Relaxed structures from a DFT study of the intrinsic stacking fault on (111) in a random zinc-blende Ga0.5Al0.5Sb alloy

They can include metastable forms and reference structures, such as a clean host or a free molecule. Learned potentials proposed many of the starting structures, and made any amorphous part.

The alloy (36 Al, 36 Ga and 72 Sb atoms), relaxed in r2SCAN:
144
Lattice="13.0602 -7.5403 0 0 15.0807 0 2.1767 1.2567 21.3612" pbc="T T T"
Al 8.71 -2.5 0.432
Ga 13.058 -2.508 0.436
Al 2.186 1.26 0.438
Ga 6.528 1.257 0.427
Ga 10.883 1.251 0.428
Ga 4.347 5.021 0.433
Al 8.708 5.023 0.431
Al 13.069 5.025 0.433
Ga 2.175 8.794 0.432
Al 6.523 8.798 0.436
Al 10.893 8.803 0.436
Ga 4.355 12.574 0.43
Sb 8.708 -2.501 3.103
Sb 13.047 -2.523 3.095
Sb 10.882 1.248 3.088
Sb 2.175 1.257 3.11
Sb 6.52 1.259 3.09
Sb 4.355 5.01 3.091
Sb 8.722 5.029 3.102
Sb 13.065 5.036 3.105
Sb 2.175 8.796 3.09
Sb 6.533 8.796 3.103
Sb 10.895 8.797 3.108
Sb 4.348 12.581 3.092
Ga 13.065 -5.028 3.995
Ga 10.885 -1.256 3.99
Ga 6.524 -1.248 3.974
Ga 4.347 2.505 3.991
Al 8.708 2.509 3.992
Al 13.057 2.514 3.991
Al 2.173 6.273 3.983
Al 6.532 6.274 3.995
Ga 10.894 6.287 3.999
Al 4.351 10.059 3.987
Al 8.712 10.058 3.998
Ga 2.175 13.833 3.998
Sb 6.528 -1.252 6.648
Sb 13.067 -5.017 6.666
Sb 10.901 -1.247 6.665
Sb 4.346 2.514 6.666
Sb 8.716 2.51 6.675
Sb 13.057 2.517 6.675
Sb 2.179 6.278 6.671
Sb 6.527 6.266 6.679
Sb 10.884 6.277 6.672
Sb 4.348 10.053 6.67
Sb 8.709 10.053 6.675
Sb 2.164 13.831 6.67
Al 8.711 -2.503 7.556
Ga 13.07 -2.512 7.564
Ga 2.17 1.263 7.561
Al 6.529 1.257 7.565
Ga 10.893 1.262 7.57
Ga 4.344 5.017 7.567
Ga 8.712 5.019 7.561
Ga 13.057 5.025 7.567
Al 2.173 8.794 7.578
Al 6.528 8.791 7.573
Al 10.892 8.799 7.569
Al 4.351 12.573 7.564
Sb 8.698 -2.499 10.24
Sb 13.068 -2.52 10.237
Sb 2.165 1.247 10.238
Sb 6.524 1.242 10.248
Sb 10.901 1.265 10.24
Sb 4.336 5.026 10.237
Sb 8.706 5.028 10.23
Sb 13.073 5.017 10.24
Sb 2.181 8.794 10.262
Sb 6.52 8.807 10.255
Sb 10.892 8.809 10.251
Sb 4.356 12.569 10.251
Ga 13.069 -5.024 11.137
Ga 6.527 -1.263 11.148
Al 10.888 -1.253 11.131
Al 4.344 2.51 11.136
Al 8.706 2.509 11.128
Ga 13.072 2.511 11.139
Ga 2.168 6.28 11.137
Al 6.52 6.282 11.126
Al 10.89 6.283 11.125
Ga 4.348 10.062 11.146
Al 8.704 10.068 11.143
Ga 2.179 13.819 11.125
Sb 13.059 -5.015 13.797
Sb 6.543 -1.257 13.803
Sb 10.882 -1.252 13.805
Sb 4.346 2.524 13.81
Sb 8.696 2.506 13.801
Sb 13.06 2.501 13.799
Sb 2.163 6.281 13.795
Sb 6.531 6.266 13.798
Sb 10.882 6.279 13.795
Sb 4.368 10.059 13.799
Sb 8.713 10.064 13.815
Sb 2.179 13.828 13.784
Ga 10.888 -3.757 14.69
Al 4.359 0 14.688
Ga 8.71 0.001 14.69
Ga 13.052 -0.008 14.687
Ga 2.166 3.779 14.685
Ga 6.527 3.76 14.696
Al 10.878 3.762 14.692
Al 4.353 7.534 14.678
Al 8.703 7.536 14.693
Al 13.06 7.54 14.682
Al 2.181 11.313 14.682
Ga 6.537 11.318 14.687
Sb 10.888 -3.769 17.348
Sb 8.708 0.012 17.348
Sb 13.047 0.002 17.349
Sb 2.164 3.774 17.344
Sb 4.344 7.54 17.347
Sb 6.522 11.312 17.346
Sb 4.365 -0.005 17.36
Sb 6.533 3.762 17.354
Sb 10.886 3.768 17.364
Sb 8.704 7.523 17.362
Sb 13.062 7.523 17.354
Sb 2.177 11.321 17.358
Al 8.703 -2.505 18.235
Ga 13.056 -2.506 18.231
Al 2.178 1.253 18.236
Ga 6.539 1.255 18.238
Ga 10.878 1.262 18.24
Al 4.348 5.027 18.24
Ga 8.706 5.011 18.248
Ga 13.06 5.017 18.249
Al 2.169 8.8 18.245
Al 6.523 8.791 18.242
Al 10.887 8.79 18.238
Ga 4.357 12.568 18.246
Sb 8.703 -2.506 20.909
Sb 13.069 -2.503 20.895
Sb 2.185 1.259 20.904
Sb 6.541 1.255 20.898
Sb 10.884 1.271 20.899
Sb 4.35 5.036 20.913
Sb 8.695 5.022 20.907
Sb 13.067 5.017 20.906
Sb 2.176 8.798 20.917
Sb 6.521 8.789 20.914
Sb 10.886 8.802 20.907
Sb 4.368 12.56 20.906

The alloy (36 Al, 36 Ga and 72 Sb atoms), relaxed in r2SCAN:
144
Lattice="13.0602 -7.5403 0 0 15.0807 0 -2.1767 1.2567 21.3611" pbc="T T T"
Al 10.889 -6.278 0.434
Ga 4.354 -2.507 0.43
Al 8.705 -2.501 0.431
Al 2.182 1.261 0.439
Ga 6.525 1.255 0.426
Ga 10.879 1.251 0.43
Ga -0.006 5.032 0.437
Ga 4.344 5.021 0.433
Al 8.704 5.023 0.43
Ga 2.172 8.794 0.431
Al 6.521 8.798 0.437
Al 0.004 12.565 0.433
Sb 10.893 -6.282 3.106
Sb 4.355 -2.499 3.092
Sb 8.705 -2.502 3.103
Sb 10.88 1.246 3.09
Sb 2.175 1.262 3.11
Sb 6.522 1.255 3.089
Sb -0.013 5.017 3.096
Sb 4.357 5.01 3.093
Sb 8.723 5.029 3.101
Sb 2.177 8.794 3.089
Sb 6.536 8.797 3.104
Sb 0.001 12.577 3.104
Al 8.715 -5.02 4.003
Ga 10.881 -1.261 3.988
Ga 2.18 -1.249 3.983
Ga 6.529 -1.246 3.988
Ga -0.002 2.513 3.998
Ga 4.354 2.504 3.989
Al 8.704 2.51 3.992
Al 2.174 6.272 3.986
Al 6.535 6.275 3.996
Ga 10.89 6.293 3.999
Al -0.002 10.053 3.987
Al 4.354 10.059 3.986
Sb 8.712 -5.018 6.682
Sb 2.177 -1.255 6.654
Sb 10.886 -1.26 6.663
Sb 6.545 -1.248 6.664
Sb -0.01 2.517 6.67
Sb 4.365 2.512 6.663
Sb 8.704 2.517 6.676
Sb 2.176 6.266 6.672
Sb 6.53 6.275 6.68
Sb 10.87 6.294 6.672
Sb -0.003 10.05 6.669
Sb 4.355 10.051 6.668
Ga 10.879 -6.277 7.571
Al 4.358 -2.507 7.558
Ga 8.718 -2.508 7.564
Al 2.177 1.258 7.558
Ga 6.537 1.262 7.564
Al 10.881 1.254 7.575
Ga -0.008 5.023 7.562
Ga 4.357 5.015 7.561
Ga 8.705 5.024 7.572
Al 2.175 8.79 7.572
Al 6.536 8.797 7.576
Al -0.003 12.572 7.562
Sb 4.345 -2.502 10.242
Sb 8.715 -2.517 10.237
Sb 2.171 1.243 10.243
Sb 6.546 1.264 10.237
Sb -0.018 5.029 10.234
Sb 4.35 5.025 10.23
Sb 8.721 5.015 10.244
Sb 10.873 8.788 10.244
Sb 0.001 12.569 10.249
Sb 10.887 1.253 10.26
Sb 2.166 8.807 10.254
Sb 6.536 8.809 10.256
Ga 8.714 -5.022 11.137
Al 6.533 -1.253 11.131
Ga 10.875 -1.259 11.138
Al -0.008 2.513 11.135
Al 4.353 2.507 11.128
Ga 8.717 2.509 11.138
Al 2.166 6.282 11.126
Al 6.535 6.281 11.125
Ga 10.885 6.279 11.127
Ga -0.005 10.063 11.144
Al 4.349 10.067 11.147
Ga 2.173 13.819 11.145
Sb 8.705 -5.015 13.797
Sb 2.19 -1.257 13.801
Sb 6.528 -1.251 13.805
Sb 10.871 -1.259 13.796
Sb -0.006 2.525 13.809
Sb 4.343 2.506 13.801
Sb 8.706 2.5 13.798
Sb 2.176 6.266 13.798
Sb 6.527 6.278 13.795
Sb 10.886 6.287 13.785
Sb 0.014 10.059 13.798
Sb 4.358 10.064 13.818
Ga 6.536 -3.756 14.69
Ga 10.874 -3.762 14.685
Al 0.007 0.001 14.687
Ga 4.357 0.001 14.69
Ga 8.7 -0.008 14.688
Ga 2.175 3.76 14.696
Al 6.526 3.761 14.692
Al 10.888 3.771 14.682
Al 0 7.535 14.678
Al 4.35 7.535 14.693
Al 8.706 7.54 14.681
Ga 2.183 11.318 14.687
Sb 6.539 -3.768 17.348
Sb 10.874 -3.767 17.344
Sb 4.358 0.012 17.348
Sb 8.697 0.002 17.349
Sb -0.005 7.54 17.347
Sb 2.172 11.312 17.347
Sb 0.016 -0.005 17.359
Sb 2.183 3.762 17.354
Sb 6.536 3.768 17.363
Sb 10.888 3.78 17.358
Sb 4.354 7.523 17.362
Sb 8.713 7.523 17.353
Al 10.888 -6.287 18.236
Al 4.352 -2.505 18.234
Ga 8.706 -2.506 18.232
Ga 2.188 1.255 18.238
Ga 6.527 1.262 18.239
Al 10.878 1.26 18.245
Al -0.002 5.027 18.239
Ga 4.355 5.01 18.249
Ga 8.71 5.016 18.247
Al 2.172 8.792 18.242
Al 6.536 8.79 18.237
Ga 0.006 12.569 18.247
Sb 10.888 -6.282 20.904
Sb 4.346 -2.507 20.907
Sb 8.711 -2.502 20.896
Sb 2.183 1.255 20.898
Sb 6.527 1.271 20.899
Sb 10.878 1.258 20.917
Sb -0.008 5.037 20.913
Sb 4.338 5.022 20.907
Sb 8.708 5.016 20.905
Sb 2.164 8.79 20.914
Sb 6.528 8.801 20.906
Sb 0.011 12.561 20.907

The alloy (36 Al, 36 Ga and 72 Sb atoms), relaxed in r2SCAN:
144
Lattice="13.0602 -7.5403 0 0 15.0807 0 0 -2.5135 21.3609" pbc="T T T"
Al 10.89 -6.281 0.434
Ga 4.355 -2.508 0.431
Al 8.707 -2.504 0.432
Ga 13.056 -2.511 0.438
Ga 10.882 1.249 0.429
Al 2.183 1.257 0.439
Ga 6.527 1.253 0.427
Ga 4.345 5.018 0.433
Al 8.706 5.019 0.432
Ga 2.173 8.792 0.431
Al 6.522 8.796 0.436
Al 0.007 12.562 0.433
Sb 10.893 -6.282 3.105
Sb 4.351 -2.496 3.093
Sb 8.705 -2.501 3.103
Sb 13.045 -2.524 3.097
Sb 10.882 1.248 3.089
Sb 2.175 1.257 3.11
Sb 6.522 1.255 3.09
Sb 4.356 5.008 3.092
Sb 8.725 5.028 3.102
Sb 2.174 8.799 3.089
Sb 6.536 8.8 3.103
Sb 0.005 12.576 3.105
Al 8.716 -5.019 4.005
Ga 10.879 -1.256 3.987
Ga 2.176 -1.248 3.997
Ga 6.527 -1.247 3.986
Ga 0.001 2.509 3.995
Ga 4.35 2.5 3.99
Al 8.707 2.506 3.994
Al 13.055 2.515 3.994
Al 2.173 6.275 3.979
Al 6.535 6.277 3.989
Ga 10.897 6.292 3.996
Al 4.353 10.062 3.983
Sb 8.723 -5.016 6.685
Sb 2.167 -1.257 6.669
Sb 6.536 -1.257 6.661
Sb 10.882 -1.249 6.663
Sb 0.002 2.51 6.667
Sb 4.354 2.497 6.664
Sb 8.708 2.503 6.678
Sb 13.046 2.521 6.679
Sb 2.175 6.283 6.664
Sb 6.533 6.281 6.669
Sb 10.889 6.292 6.667
Sb 4.351 10.056 6.664
Ga 10.897 -6.284 7.568
Al 4.352 -2.511 7.566
Ga 8.716 -2.499 7.562
Al 13.058 -2.514 7.569
Ga 6.532 1.246 7.557
Ga 2.171 1.251 7.555
Ga 10.881 1.251 7.574
Al 4.352 5.019 7.567
Al 8.714 5.026 7.57
Ga 13.052 5.035 7.568
Al 2.171 8.801 7.571
Al 6.534 8.803 7.568
Sb 10.892 -6.29 10.239
Sb 4.348 -2.526 10.248
Sb 8.723 -2.502 10.236
Sb 10.897 1.244 10.245
Sb 2.16 1.258 10.23
Sb 6.527 1.256 10.227
Sb 13.048 5.019 10.242
Sb 6.52 8.807 10.248
Sb 0.003 5.024 10.256
Sb 4.343 5.034 10.251
Sb 8.715 5.039 10.252
Sb 2.178 8.796 10.256
Al 8.711 -5.021 11.128
Ga 13.053 -5.029 11.135
Al 2.168 -1.257 11.135
Al 6.53 -1.261 11.129
Ga 10.895 -1.262 11.14
Al 4.342 2.51 11.125
Al 8.712 2.512 11.124
Ga 2.171 6.289 11.145
Al 6.526 6.293 11.145
Ga 10.891 6.287 11.14
Ga 0.002 10.049 11.127
Ga 4.349 10.048 11.149
Sb 8.706 -5.021 13.803
Sb 13.048 -5.029 13.794
Sb 6.52 -1.264 13.802
Sb 10.884 -1.27 13.8
Sb 2.17 -1.245 13.809
Sb 4.353 2.495 13.797
Sb 8.704 2.508 13.794
Sb 2.191 6.287 13.798
Sb 6.535 6.292 13.816
Sb 10.881 6.295 13.799
Sb 0.002 10.057 13.785
Sb 4.366 10.054 13.804
Ga 13.05 -7.53 14.684
Ga 6.534 -3.768 14.69
Ga 10.877 -3.778 14.688
Ga 4.351 -0.009 14.696
Al 8.703 -0.008 14.692
Al 2.177 3.764 14.679
Al 6.526 3.765 14.694
Al 10.882 3.77 14.682
Al 0.005 7.542 14.682
Ga 4.36 7.548 14.686
Ga 8.711 7.555 14.689
Al 2.182 11.312 14.688
Sb 13.049 -7.533 17.343
Sb 6.533 -3.755 17.347
Sb 10.872 -3.765 17.349
Sb 2.17 3.773 17.348
Sb 4.347 7.545 17.346
Sb 8.713 7.546 17.348
Sb 4.358 -0.004 17.354
Sb 8.712 0.001 17.363
Sb 6.528 3.756 17.362
Sb 10.887 3.756 17.354
Sb 0.003 7.554 17.358
Sb 2.19 11.31 17.36
Ga 10.881 -6.274 18.231
Ga 4.364 -2.512 18.237
Ga 8.703 -2.506 18.239
Al 13.054 -2.508 18.245
Ga 6.531 1.242 18.248
Ga 10.885 1.249 18.248
Al 2.173 1.259 18.24
Al 4.348 5.024 18.243
Al 8.711 5.022 18.237
Ga 2.182 8.801 18.246
Al 6.527 8.808 18.234
Al 0.002 12.566 18.236
Sb 10.89 -6.276 20.895
Sb 4.363 -2.519 20.897
Sb 8.706 -2.503 20.899
Sb 13.057 -2.516 20.917
Sb 6.516 1.248 20.907
Sb 10.888 1.242 20.905
Sb 2.17 1.263 20.913
Sb 4.342 5.016 20.915
Sb 8.707 5.027 20.906
Sb 2.191 8.788 20.906
Sb 6.524 8.801 20.907
Sb 0.006 12.565 20.904

The alloy (36 Al, 36 Ga and 72 Sb atoms), relaxed in r2SCAN:
144
Lattice="13.0602 -7.5403 0 0 15.0807 0 -2.1767 1.2567 21.3609" pbc="T T T"
Al 10.894 -6.281 0.439
Ga 4.356 -2.508 0.437
Al 8.708 -2.503 0.432
Ga 10.882 1.249 0.433
Al 2.184 1.261 0.444
Ga 6.528 1.255 0.432
Ga -0.004 5.03 0.442
Ga 4.347 5.021 0.433
Al 8.709 5.02 0.433
Ga 2.174 8.793 0.437
Al 6.524 8.796 0.442
Al 0.008 12.563 0.432
Sb 10.894 -6.284 3.111
Sb 4.35 -2.496 3.099
Sb 8.7 -2.502 3.103
Sb 10.878 1.246 3.094
Sb 2.174 1.262 3.116
Sb 6.519 1.258 3.094
Sb -0.019 5.016 3.101
Sb 4.353 5.014 3.091
Sb 8.723 5.03 3.105
Sb 2.173 8.798 3.095
Sb 6.533 8.799 3.11
Sb 0.004 12.576 3.103
Al 8.715 -5.019 3.998
Ga 10.874 -1.261 3.987
Ga 2.174 -1.245 3.99
Ga 6.526 -1.245 3.984
Ga -0.001 2.512 4.001
Ga 4.35 2.511 3.988
Al 8.705 2.51 3.99
Al 2.17 6.273 3.979
Al 6.534 6.274 3.992
Ga 10.897 6.287 3.996
Al -0.008 10.055 3.987
Al 4.351 10.062 3.986
Sb 10.874 -1.261 6.649
Sb 2.172 -1.25 6.647
Sb 6.535 -1.247 6.645
Sb 4.359 2.526 6.648
Sb 8.718 -5.026 6.664
Sb -0.003 2.515 6.659
Sb 8.711 2.51 6.663
Sb 2.169 6.277 6.652
Sb 6.537 6.272 6.662
Sb 10.897 6.277 6.655
Sb -0.012 10.051 6.659
Sb 4.351 10.056 6.656
Al 6.537 -3.765 7.55
Ga 10.885 -3.765 7.549
Ga 0.002 0 7.542
Al 4.352 0.008 7.541
Ga 8.709 0.001 7.543
Ga 2.177 3.767 7.533
Ga 6.536 3.763 7.549
Al 4.353 7.532 7.55
Ga 10.881 3.771 7.553
Al -0.012 7.536 7.557
Al 8.72 7.536 7.555
Al 2.165 11.316 7.552
Sb 6.539 -3.775 10.233
Sb 10.878 -3.758 10.223
Sb 4.343 -0.014 10.225
Sb 8.709 0.004 10.219
Sb 2.177 3.77 10.207
Sb 6.542 3.758 10.22
Sb 10.883 3.774 10.227
Sb -0.015 7.547 10.239
Sb 4.353 7.541 10.229
Sb 8.726 7.549 10.236
Sb 2.167 11.313 10.235
Sb 0.003 15.075 10.219
Ga 8.717 -5.019 11.13
Al 6.532 -1.258 11.128
Ga 10.871 -1.25 11.125
Al -0.001 2.518 11.118
Al 4.351 2.505 11.117
Ga 8.718 2.508 11.116
Al 2.17 6.281 11.123
Al 6.541 6.281 11.118
Ga 10.895 6.282 11.116
Ga -0.008 10.062 11.126
Al 4.353 10.058 11.135
Ga 2.169 13.819 11.128
Sb 8.704 -5.014 13.801
Sb 2.189 -1.257 13.799
Sb 6.525 -1.252 13.812
Sb 10.864 -1.256 13.797
Sb -0.005 2.529 13.807
Sb 4.338 2.504 13.802
Sb 8.708 2.496 13.792
Sb 2.176 6.265 13.804
Sb 6.53 6.278 13.798
Sb 10.892 6.287 13.787
Sb 0.014 10.06 13.794
Sb 4.359 10.062 13.819
Ga 6.534 -3.757 14.699
Ga 10.873 -3.759 14.688
Al 0.009 0.005 14.691
Ga 4.353 0.001 14.698
Ga 8.696 -0.007 14.697
Ga 2.174 3.76 14.706
Al 6.526 3.758 14.689
Al 10.887 3.77 14.684
Al -0.003 7.536 14.68
Al 4.351 7.534 14.699
Al 8.709 7.539 14.684
Ga 2.182 11.319 14.689
Sb 10.873 -3.764 17.346
Sb -0.008 7.543 17.349
Sb 2.169 11.313 17.348
Sb 6.536 -3.768 17.356
Sb 0.015 -0.003 17.363
Sb 4.354 0.013 17.355
Sb 8.694 0.004 17.357
Sb 2.181 3.763 17.362
Sb 6.535 3.768 17.362
Sb 10.886 3.781 17.36
Sb 4.352 7.524 17.367
Sb 8.712 7.523 17.356
Al 10.887 -6.286 18.239
Al 4.349 -2.505 18.24
Ga 8.705 -2.506 18.235
Ga 2.186 1.256 18.245
Ga 6.525 1.264 18.244
Al -0.004 5.03 18.243
Ga 8.708 5.016 18.249
Al 2.171 8.792 18.245
Al 6.536 8.789 18.242
Ga 0.005 12.569 18.248
Al 10.878 1.261 18.25
Ga 4.357 5.01 18.251
Sb 10.893 -6.284 20.907
Sb 4.348 -2.51 20.913
Sb 8.715 -2.506 20.899
Sb 2.187 1.253 20.904
Sb 6.529 1.269 20.902
Sb 10.882 1.255 20.922
Sb -0.005 5.036 20.916
Sb 4.342 5.02 20.909
Sb 8.713 5.012 20.906
Sb 2.167 8.789 20.917
Sb 6.533 8.799 20.911
Sb 0.017 12.558 20.909

The alloy (36 Al, 36 Ga and 72 Sb atoms), relaxed in r2SCAN:
144
Lattice="13.0602 -7.5403 0 0 15.0807 0 0 -2.5135 21.361" pbc="T T T"
Al 10.892 -6.278 0.439
Ga 4.354 -2.505 0.437
Al 8.706 -2.5 0.432
Ga 13.055 -2.508 0.442
Al 2.183 1.262 0.443
Ga 6.527 1.258 0.432
Ga 10.88 1.252 0.433
Ga 4.346 5.023 0.433
Al 8.707 5.022 0.434
Ga 2.173 8.795 0.436
Al 6.523 8.799 0.441
Al 0.007 12.565 0.432
Sb 10.896 -6.287 3.111
Sb 4.351 -2.5 3.099
Sb 8.703 -2.506 3.103
Sb 13.044 -2.527 3.101
Sb 10.88 1.242 3.094
Sb 2.176 1.258 3.116
Sb 6.52 1.255 3.095
Sb 4.355 5.011 3.091
Sb 8.725 5.026 3.105
Sb 2.175 8.793 3.095
Sb 6.535 8.796 3.109
Sb 0.007 12.573 3.104
Al 8.717 -5.023 4
Ga 10.876 -1.264 3.986
Ga 2.175 -1.249 3.993
Ga 6.528 -1.248 3.982
Ga 0.002 2.51 3.999
Ga 4.35 2.509 3.988
Al 8.706 2.507 3.993
Al 13.055 2.511 3.987
Al 2.172 6.27 3.981
Al 6.535 6.272 3.99
Ga 10.899 6.285 3.994
Al 4.352 10.058 3.984
Sb 10.876 -1.261 6.647
Sb 6.535 -1.248 6.643
Sb 4.353 2.529 6.649
Sb 8.719 -5.026 6.666
Sb 2.17 -1.25 6.651
Sb 0.001 2.518 6.658
Sb 8.71 2.511 6.666
Sb 13.049 2.511 6.658
Sb 2.17 6.276 6.655
Sb 6.534 6.276 6.66
Sb 10.896 6.279 6.652
Sb 4.35 10.054 6.654
Ga 13.057 -7.534 7.542
Al 6.533 -3.766 7.547
Ga 10.891 -3.764 7.546
Al 4.353 0.01 7.537
Ga 8.71 -0.004 7.542
Ga 2.174 3.77 7.548
Ga 6.532 3.767 7.544
Al 13.051 -0.006 7.555
Ga 10.885 3.774 7.551
Al 4.35 7.533 7.554
Al 8.718 7.533 7.554
Al 2.168 11.312 7.553
Sb 13.055 -7.529 10.219
Sb 6.519 -3.782 10.229
Sb 10.888 -3.761 10.22
Sb 4.352 -0.002 10.219
Sb 8.719 -0.015 10.216
Sb 13.056 0.002 10.239
Sb 2.166 3.779 10.223
Sb 6.529 3.77 10.216
Sb 10.9 3.781 10.223
Sb 4.345 7.541 10.237
Sb 8.72 7.533 10.235
Sb 2.177 11.305 10.237
Al 8.711 -5.027 11.125
Ga 13.053 -5.019 11.115
Al 2.172 -1.252 11.129
Al 6.529 -1.264 11.122
Ga 10.892 -1.261 11.126
Al 4.349 2.513 11.118
Al 8.716 2.51 11.105
Ga 2.17 6.289 11.126
Al 6.532 6.285 11.131
Ga 10.897 6.289 11.127
Ga 4.347 10.046 11.134
Ga 0.003 10.054 11.121
Sb 8.704 -5.023 13.81
Sb 13.045 -5.025 13.79
Sb 6.515 -1.267 13.806
Sb 10.882 -1.274 13.799
Sb 2.17 -1.241 13.814
Sb 4.354 2.497 13.801
Sb 8.706 2.509 13.789
Sb 2.191 6.287 13.794
Sb 6.537 6.29 13.816
Sb 10.883 6.296 13.799
Sb 0.003 10.057 13.79
Sb 4.366 10.051 13.803
Ga 13.05 -7.526 14.688
Ga 6.531 -3.772 14.699
Ga 10.875 -3.779 14.696
Ga 4.351 -0.008 14.706
Al 8.701 -0.009 14.69
Al 2.174 3.765 14.681
Al 6.529 3.763 14.697
Al 10.882 3.77 14.685
Al 0.004 7.54 14.684
Ga 4.36 7.545 14.69
Ga 8.712 7.552 14.697
Al 2.184 11.313 14.692
Sb 13.049 -7.534 17.346
Sb 4.346 7.542 17.349
Sb 6.532 -3.757 17.355
Sb 10.872 -3.767 17.356
Sb 4.358 -0.006 17.362
Sb 8.712 0 17.363
Sb 2.169 3.772 17.35
Sb 6.53 3.753 17.366
Sb 10.888 3.753 17.356
Sb 8.713 7.542 17.354
Sb 0.003 7.551 17.36
Sb 2.191 11.307 17.363
Ga 10.88 -6.275 18.236
Ga 4.363 -2.513 18.244
Ga 8.702 -2.505 18.242
Ga 10.885 1.247 18.25
Al 2.172 1.259 18.244
Al 4.348 5.022 18.245
Al 8.712 5.019 18.243
Ga 2.182 8.799 18.249
Al 6.526 8.805 18.239
Al 0.002 12.566 18.238
Al 13.054 -2.509 18.25
Ga 6.533 1.241 18.252
Sb 10.89 -6.272 20.9
Sb 4.362 -2.513 20.904
Sb 8.704 -2.497 20.902
Sb 13.057 -2.512 20.922
Sb 10.888 1.246 20.907
Sb 2.17 1.268 20.916
Sb 6.517 1.253 20.91
Sb 4.342 5.022 20.917
Sb 8.708 5.032 20.911
Sb 2.191 8.791 20.909
Sb 6.523 8.805 20.912
Sb 0.007 12.571 20.906

The alloy (36 Al, 36 Ga and 72 Sb atoms), relaxed in r2SCAN:
144
Lattice="13.0602 -7.5403 0 0 15.0807 0 2.1767 1.2567 21.3613" pbc="T T T"
Al 8.705 -2.503 0.432
Ga 13.054 -2.51 0.442
Ga 10.879 1.249 0.433
Al 2.182 1.26 0.443
Ga 6.525 1.256 0.431
Ga 4.344 5.02 0.433
Al 8.706 5.02 0.434
Al 13.065 5.022 0.432
Ga 2.172 8.792 0.436
Al 6.521 8.796 0.442
Al 10.89 8.8 0.439
Ga 4.353 12.573 0.437
Sb 8.705 -2.501 3.103
Sb 13.046 -2.523 3.101
Sb 10.882 1.246 3.093
Sb 2.178 1.261 3.116
Sb 6.522 1.259 3.094
Sb 4.357 5.013 3.09
Sb 8.728 5.03 3.106
Sb 13.069 5.037 3.104
Sb 2.178 8.797 3.094
Sb 6.537 8.799 3.11
Sb 10.898 8.797 3.112
Sb 4.353 12.584 3.099
Ga 13.064 -5.028 3.998
Ga 10.878 -1.26 3.989
Ga 6.529 -1.245 3.98
Ga 4.352 2.51 3.99
Al 8.708 2.51 3.99
Al 13.057 2.515 3.985
Al 2.174 6.272 3.98
Al 6.536 6.275 3.989
Ga 10.901 6.288 3.997
Al 4.354 10.061 3.987
Al 8.718 10.062 3.999
Ga 2.178 13.835 3.992
Sb 6.532 -1.248 6.641
Sb 13.062 -5.024 6.656
Sb 10.875 -1.261 6.651
Sb 4.352 2.525 6.651
Sb 8.709 2.51 6.663
Sb 13.05 2.511 6.655
Sb 2.17 6.275 6.653
Sb 6.531 6.274 6.659
Sb 10.897 6.278 6.656
Sb 4.35 10.054 6.658
Sb 8.716 10.056 6.665
Sb 2.174 13.831 6.65
Ga 10.89 -3.768 7.545
Al 4.354 0.007 7.546
Ga 8.703 -0.004 7.54
Ga 2.174 3.769 7.546
Ga 6.531 3.764 7.541
Ga 10.884 3.768 7.547
Ga 13.065 7.546 7.541
Al 13.054 -0.004 7.553
Al 4.348 7.532 7.557
Al 8.714 7.535 7.55
Al 2.167 11.315 7.553
Al 6.532 11.318 7.551
Sb 10.895 -3.775 10.219
Sb 4.356 -0.008 10.233
Sb 8.696 -0.016 10.214
Sb 13.063 0.007 10.235
Sb 2.172 3.781 10.222
Sb 6.526 3.769 10.212
Sb 10.897 3.76 10.219
Sb 4.34 7.548 10.24
Sb 8.709 7.54 10.229
Sb 13.078 7.55 10.217
Sb 2.174 11.315 10.239
Sb 6.521 11.313 10.235
Ga 13.069 -5.021 11.116
Ga 6.528 -1.263 11.13
Al 10.884 -1.259 11.123
Al 4.35 2.515 11.126
Al 8.705 2.504 11.109
Ga 13.069 2.513 11.13
Ga 2.167 6.288 11.129
Al 6.525 6.281 11.123
Al 10.898 6.282 11.113
Ga 4.346 10.062 11.131
Al 8.71 10.059 11.129
Ga 2.181 13.826 11.12
Sb 13.057 -5.013 13.793
Sb 6.544 -1.258 13.8
Sb 10.876 -1.253 13.809
Sb 4.348 2.529 13.812
Sb 8.692 2.502 13.797
Sb 13.06 2.498 13.802
Sb 2.159 6.283 13.799
Sb 6.532 6.265 13.804
Sb 10.886 6.28 13.794
Sb 4.369 10.058 13.798
Sb 8.715 10.063 13.815
Sb 2.181 13.829 13.789
Ga 10.89 -3.757 14.698
Al 4.362 0.003 14.691
Ga 8.707 0.001 14.699
Ga 13.048 -0.009 14.696
Ga 2.165 3.78 14.688
Ga 6.53 3.759 14.705
Al 10.876 3.761 14.689
Al 4.352 7.534 14.682
Al 8.707 7.535 14.696
Al 13.062 7.543 14.685
Al 2.182 11.312 14.685
Ga 6.538 11.317 14.69
Sb 2.165 3.775 17.346
Sb 6.524 11.313 17.349
Sb 10.89 -3.768 17.355
Sb 4.368 -0.004 17.364
Sb 8.708 0.013 17.355
Sb 13.047 0.003 17.355
Sb 6.535 3.763 17.362
Sb 10.887 3.769 17.362
Sb 4.346 7.542 17.351
Sb 8.707 7.525 17.365
Sb 13.065 7.525 17.357
Sb 2.18 11.322 17.361
Al 8.703 -2.505 18.239
Ga 13.057 -2.506 18.236
Al 2.18 1.254 18.24
Ga 6.539 1.256 18.245
Ga 10.878 1.265 18.243
Al 4.348 5.029 18.242
Ga 13.061 5.017 18.248
Al 2.17 8.801 18.249
Al 6.525 8.792 18.245
Al 10.889 8.789 18.243
Ga 4.358 12.569 18.25
Ga 8.709 5.011 18.251
Sb 8.698 -2.509 20.912
Sb 13.064 -2.506 20.9
Sb 2.182 1.257 20.907
Sb 6.537 1.253 20.905
Sb 10.879 1.269 20.902
Sb 4.344 5.035 20.916
Sb 8.692 5.02 20.909
Sb 13.062 5.013 20.906
Sb 2.171 8.796 20.921
Sb 6.517 8.788 20.917
Sb 10.882 8.799 20.912
Sb 4.366 12.558 20.91
